Relaxed surfaces of W2Si (Fddd)

Miller indices refer to the conventional cell with roughly a = 4.8 Å, b = 8.4 Å, c = 16.7 Å. A slab's termination, or an adsorbate's site, needn't be the most stable one. Unless it was free, the lattice is the bulk crystal's, which may come from another functional.

A (101) slab (20 Si and 40 W atoms), relaxed in PBEsol:
60
Lattice="8.433 0 0 0 8.7377 0 0 0 25.2093" pbc="T T F"
Si 1.054 4.132 7.251
Si 7.379 8.501 7.251
W 5.05 3.39 7.811
W 3.383 7.759 7.811
Si 1.145 0.215 8.12
W 7.979 2.151 8.091
W 2.613 2.345 8.083
Si 7.288 4.584 8.12
W 0.454 6.52 8.091
W 5.82 6.714 8.083
W 5.36 0.917 8.371
W 3.073 5.286 8.371
Si 3.141 0.508 9.71
Si 5.292 4.877 9.71
W 0.947 4.118 9.906
W 7.486 8.487 9.906
W 3.836 2.862 10.318
W 6.742 2.874 10.252
W 1.691 7.243 10.252
W 4.597 7.231 10.318
W 1.038 1.538 10.617
W 7.395 5.907 10.617
Si 5.303 0.85 10.862
Si 3.13 5.219 10.862
Si 7.383 1.171 12.034
Si 1.05 5.54 12.034
W 3.166 0.455 12.221
W 5.267 4.824 12.221
W 2.447 3.529 12.605
W 8.036 3.529 12.605
W 0.397 7.898 12.605
W 5.986 7.898 12.605
W 5.267 2.235 12.988
W 3.166 6.604 12.988
Si 1.05 1.519 13.175
Si 7.383 5.888 13.175
Si 3.13 1.84 14.348
Si 5.303 6.208 14.348
W 7.395 1.152 14.592
W 1.038 5.521 14.592
W 3.836 4.197 14.891
W 4.597 8.566 14.891
W 6.742 4.185 14.957
W 1.691 8.554 14.957
W 0.947 2.941 15.304
W 7.486 7.31 15.304
Si 5.292 2.181 15.5
Si 3.141 6.55 15.5
W 3.073 1.772 16.838
W 5.36 6.141 16.838
W 5.82 0.345 17.127
W 0.454 0.539 17.118
Si 7.288 2.475 17.09
W 2.613 4.714 17.127
W 7.979 4.908 17.118
Si 1.145 6.844 17.09
W 5.05 3.669 17.399
W 3.383 8.038 17.399
Si 1.054 2.927 17.958
Si 7.379 7.295 17.958

A (100) slab (20 Si and 40 W atoms), relaxed in PBEsol:
60
Lattice="8.433 0 0 4.2165 8.3947 0 0 0 25.6479" pbc="T T F"
Si 1.067 0.013 7.218
Si 9.474 4.185 7.218
W 5.504 0.897 7.579
W 7.99 1.965 7.57
W 2.552 2.232 7.57
W 5.037 3.3 7.579
Si 7.299 4.341 8.217
Si 7.459 8.251 8.217
W 3.066 4.956 8.628
W 11.692 7.636 8.628
W 8.927 6.221 8.686
W 5.831 6.371 8.686
Si 5.266 0.012 9.812
W 1.14 0.772 9.792
W 3.794 2.057 9.814
W 6.748 2.141 9.814
W 9.401 3.425 9.792
Si 5.276 4.186 9.812
Si 7.397 0.004 11.001
Si 3.145 4.193 11.001
W 7.383 4.95 10.96
W 4.598 6.295 11.017
W 10.16 6.298 11.017
W 7.374 7.642 10.96
Si 1.058 0.012 12.231
W 5.278 0.749 12.215
W 2.474 2.106 12.238
W 8.067 2.092 12.238
W 5.264 3.449 12.215
Si 9.484 4.185 12.231
Si 7.382 4.209 13.417
W 3.169 4.946 13.433
W 5.959 6.289 13.41
W 8.799 6.303 13.41
W 11.589 7.646 13.433
Si 7.375 8.383 13.417
W 3.835 2.1 14.631
W 6.707 2.097 14.631
Si 5.289 4.202 14.647
Si 9.469 8.391 14.647
W 1.059 0.753 14.688
W 9.483 3.445 14.688
Si 3.157 4.209 15.836
W 4.639 6.338 15.834
W 10.118 6.254 15.834
Si 11.601 8.383 15.836
W 7.465 4.97 15.856
W 7.293 7.622 15.856
W 5.174 0.758 17.02
W 2.602 2.024 16.962
W 7.939 2.173 16.962
W 5.367 3.439 17.02
Si 0.974 0.144 17.431
Si 9.567 4.054 17.431
W 3.396 5.094 18.069
W 5.881 6.162 18.078
W 8.876 6.43 18.078
W 11.362 7.498 18.069
Si 7.392 4.21 18.43
Si 7.366 8.382 18.43

A (010) slab (12 Si and 24 W atoms), relaxed in PBEsol:
36
Lattice="4.848 0 0 2.424 8.3947 0 0 0 26.6056" pbc="T T F"
W 0.606 2.099 7.721
Si 1.925 4.252 7.723
Si 6.559 8.34 7.723
W 4.373 4.911 8.24
W 4.111 7.681 8.24
W 3.03 2.099 8.776
W 1.818 6.296 9.327
W 0.603 0.737 10.131
W 5.457 3.461 10.131
Si 2.974 4.217 10.123
Si 5.51 8.376 10.123
W 4.242 6.296 10.798
W 3.03 2.099 11.546
Si 4.237 4.215 12.244
W 1.817 4.971 12.245
W 6.667 7.621 12.245
Si 4.247 8.377 12.244
W 0.606 2.099 12.913
W 4.242 6.296 13.692
Si 0.601 0.018 14.361
W 3.029 0.774 14.36
W 3.031 3.423 14.36
Si 5.459 4.179 14.361
W 1.818 6.296 15.06
W 0.606 2.099 15.807
Si 4.186 0.019 16.482
Si 1.874 4.178 16.482
W 4.239 4.934 16.475
W 4.245 7.658 16.475
W 3.03 2.099 17.278
W 1.818 6.296 17.829
W 0.737 0.714 18.366
W 5.323 3.484 18.366
Si 3.137 0.054 18.883
Si 2.923 4.143 18.883
W 4.242 6.296 18.884

A (013) slab (20 Si and 40 W atoms), relaxed in PBEsol:
60
Lattice="4.848 0 0 0 15.1817 0 0 0 25.2003" pbc="T T F"
Si 4.309 3.059 7.243
Si 0.539 10.65 7.243
W 3.118 7.303 7.81
W 1.73 14.894 7.81
W 1.842 2.481 7.961
W 3.006 10.072 7.961
Si 2.93 4.792 8.135
W 0.509 5.338 8.076
Si 1.918 12.383 8.135
W 4.339 12.929 8.076
W 4.262 0.781 8.36
W 0.586 8.371 8.36
Si 1.838 6.603 9.732
Si 3.01 14.194 9.732
W 4.231 3.226 9.869
W 0.617 10.817 9.869
W 1.829 1.271 10.206
W 3.019 8.862 10.206
W 4.235 6.213 10.326
W 0.613 13.803 10.326
W 1.846 4.268 10.609
W 3.002 11.859 10.609
Si 4.242 0.836 10.847
Si 0.606 8.427 10.847
Si 0.607 2.576 12.026
Si 4.241 10.167 12.026
W 1.815 6.676 12.228
W 3.033 14.267 12.228
W 4.229 4.745 12.536
W 0.619 12.336 12.536
W 3.043 2.154 12.665
W 1.805 9.745 12.665
W 0.609 0.223 12.972
W 4.239 7.814 12.972
Si 1.817 4.323 13.174
Si 3.031 11.914 13.174
Si 3.03 6.063 14.353
Si 1.818 13.654 14.353
W 0.578 2.631 14.591
W 4.27 10.222 14.591
W 3.037 0.687 14.875
W 1.811 8.277 14.875
W 0.595 5.628 14.995
W 4.253 13.219 14.995
W 3.041 3.673 15.332
W 1.807 11.264 15.332
Si 0.586 0.296 15.469
Si 4.262 7.887 15.469
W 3.01 6.119 16.84
W 1.838 13.709 16.84
W 1.915 1.561 17.124
Si 4.342 2.107 17.066
W 2.933 9.152 17.124
Si 0.506 9.698 17.066
W 0.582 4.418 17.24
W 4.266 12.009 17.24
W 0.694 7.187 17.39
W 4.154 14.778 17.39
Si 2.963 3.84 17.957
Si 1.885 11.431 17.957

A (011) slab (12 Si and 24 W atoms), relaxed in PBEsol:
36
Lattice="4.848 0 0 0 9.3942 0 0 0 24.8604" pbc="T T F"
Si 1.791 4.329 7.443
Si 0.633 9.027 7.443
W 1.887 1.868 7.652
W 0.537 6.565 7.652
W 4.201 3.481 8.136
W 3.071 8.178 8.136
W 4.258 1.123 9.239
W 3.014 5.82 9.239
Si 1.812 0.388 9.596
Si 0.612 5.085 9.596
W 1.831 2.945 9.924
W 0.593 7.642 9.924
W 4.233 3.546 11.132
W 3.039 8.243 11.132
Si 3.032 1.36 11.494
Si 4.24 6.057 11.494
W 0.607 0.719 11.82
W 1.816 5.416 11.82
W 1.816 2.998 13.04
W 0.607 7.695 13.04
Si 4.24 2.357 13.367
Si 3.032 7.054 13.367
W 3.039 0.171 13.728
W 4.233 4.868 13.728
W 0.593 0.771 14.937
W 1.831 5.469 14.937
Si 0.612 3.329 15.265
Si 1.812 8.026 15.265
W 3.014 2.593 15.621
W 4.258 7.291 15.621
W 3.071 0.235 16.724
W 4.201 4.932 16.724
W 0.537 1.849 17.209
W 1.887 6.546 17.209
Si 1.791 4.084 17.417
Si 0.633 8.781 17.417

A (133) slab (20 Si and 40 W atoms), relaxed in PBEsol:
60
Lattice="8.406 0 0 -2.115 9.153 0 0 0 25.2846" pbc="T T F"
Si 7.258 2.198 7.514
W 3.091 7.806 7.718
Si 1.007 6.38 7.887
Si 5.234 6.423 7.89
W 0.389 8.813 8.1
W 5.784 8.909 8.08
W 3.274 2.911 8.189
Si 1.058 1.704 8.316
W 5.251 1.032 8.54
W 5.754 3.966 8.51
W 0.276 4.055 8.616
W 3.12 5.369 9.055
W -1.079 6.782 9.381
Si 3.085 1.202 9.909
W 4.534 7.981 10.09
W 7.449 1.904 10.167
W 1.728 7.936 10.155
Si 0.976 5.588 10.38
Si 5.285 5.598 10.355
W 1.005 0.025 10.625
W 1.696 3.102 10.686
W 4.53 3.157 10.694
Si 5.25 0.751 11.007
W 7.323 4.373 11.201
W 3.147 5.702 11.785
Si 7.35 0.222 12.103
W 0.293 6.985 12.335
W 3.144 0.965 12.398
W 5.951 6.962 12.386
Si 1.028 4.585 12.634
Si 5.263 4.568 12.65
W 0.34 2.191 12.899
W 5.998 2.168 12.95
W 3.146 8.188 12.887
Si -1.059 8.931 13.181
W 3.144 3.451 13.5
W -1.032 4.78 14.084
Si 1.041 8.402 14.277
W 1.761 5.996 14.591
W 4.595 6.051 14.599
W 5.286 9.128 14.66
Si 1.006 3.555 14.929
Si 5.315 3.565 14.904
W 4.563 1.217 15.129
W -1.158 7.249 15.118
W 1.757 1.172 15.194
Si 3.206 7.951 15.376
W 7.37 2.371 15.904
W 3.171 3.784 16.23
W 6.014 5.098 16.669
W 1.04 8.121 16.744
W 0.537 5.187 16.775
Si 5.233 7.449 16.969
W 3.017 6.242 17.095
W 0.507 0.244 17.204
W 5.902 0.34 17.184
Si 1.057 2.73 17.394
Si 5.284 2.773 17.397
W 3.2 1.347 17.567
Si -0.967 6.955 17.771

A (012) slab (16 Si and 32 W atoms), relaxed in PBEsol:
48
Lattice="4.848 0 0 2.424 11.8991 0 0 0 26.6121" pbc="T T F"
Si 4.32 6.717 7.157
W 4.272 4.397 8.051
W 1.841 6.07 8.071
Si 2.986 8.235 8.474
W 5.401 8.718 8.466
Si 3.024 2.129 8.647
W 3.042 10.736 8.642
W 0.645 1.474 9.329
W 5.406 11.562 9.371
W 1.836 4.151 9.778
W 4.242 6.183 9.83
Si 4.256 3.563 10.32
Si 6.676 9.567 10.387
W 1.855 7.093 10.749
W 4.225 9.065 10.851
W 3.017 1.691 11.338
W 3.006 11.675 11.282
Si 5.446 5.132 11.8
Si 5.434 11.108 11.831
W 0.617 2.634 12.301
W 3.026 4.595 12.336
W 4.228 7.175 12.756
W 6.647 9.144 12.827
Si 1.814 6.644 13.259
Si 1.815 0.691 13.353
W 4.223 10.091 13.786
W 4.229 0.16 13.856
W 3.026 2.741 14.276
W 5.465 4.702 14.312
Si 0.598 2.204 14.812
Si 3.01 8.126 14.781
W 3.017 5.645 15.274
W 5.43 7.559 15.33
W 6.649 10.17 15.761
W 1.855 0.242 15.864
Si 4.252 9.668 16.226
Si 4.256 3.772 16.292
W 4.243 1.152 16.782
W 1.836 3.185 16.834
W 2.982 7.673 17.241
W 5.492 5.862 17.283
Si 3.023 5.207 17.965
W 5.466 8.498 17.97
W 2.977 10.517 18.146
Si 5.41 10.999 18.139
W 1.84 1.266 18.54
W 4.272 2.938 18.561
Si 4.319 0.619 19.455

A (131) slab (20 Si and 40 W atoms), relaxed in PBEsol:
60
Lattice="8.406 0 0 2.097 8.4823 0 0 0 26.555" pbc="T T F"
Si 5.166 0.363 7.73
W 3.056 5.531 7.704
W 5.706 6.876 7.787
W 8.612 6.576 7.871
W 3.287 7.932 7.952
Si 9.386 4.186 8.162
Si 5.248 4.332 8.205
Si 7.339 0.279 8.746
W 3.201 0.831 9.282
W 5.831 2.143 9.42
W 8.785 2.163 9.46
W 3.133 3.53 9.589
W 7.35 4.95 9.645
W 1.719 6.334 9.944
W 4.577 6.315 9.981
W 7.398 7.635 10.155
Si 3.115 8.398 10.327
Si 1.031 4.094 10.836
Si 5.277 4.097 10.836
W 7.324 0.473 11.542
Si 5.255 8.198 11.5
W 4.557 1.82 11.749
W 1.783 1.821 11.812
W 7.36 3.122 11.939
W 3.154 4.589 12.18
W 8.726 5.97 12.338
W 5.989 5.955 12.423
W 3.165 7.256 12.563
Si 7.354 8.06 12.704
Si 1.033 3.738 13.273
Si 5.294 3.698 13.282
Si 9.476 7.859 13.852
W 3.162 0.181 13.992
W 8.744 1.482 14.132
W 6.007 1.466 14.217
W 3.173 2.847 14.375
W 7.373 4.315 14.616
W 4.544 5.616 14.743
W 1.77 5.617 14.806
W 7.409 6.963 15.013
Si 3.169 7.721 15.055
Si 1.05 3.34 15.719
Si 5.296 3.342 15.719
Si 5.309 7.521 16.228
W 9.432 8.284 16.4
W 1.751 1.122 16.574
W 4.609 1.102 16.611
W 7.383 2.487 16.91
W 3.194 3.906 16.966
W 5.948 5.274 17.095
W 8.902 5.294 17.135
W 3.126 6.606 17.273
Si 7.394 7.158 17.809
Si 1.079 3.105 18.35
Si 5.347 3.25 18.393
W 5.137 7.987 18.603
W 6.121 0.861 18.684
W 0.621 0.561 18.768
Si 9.567 7.074 18.825
W 3.271 1.906 18.851
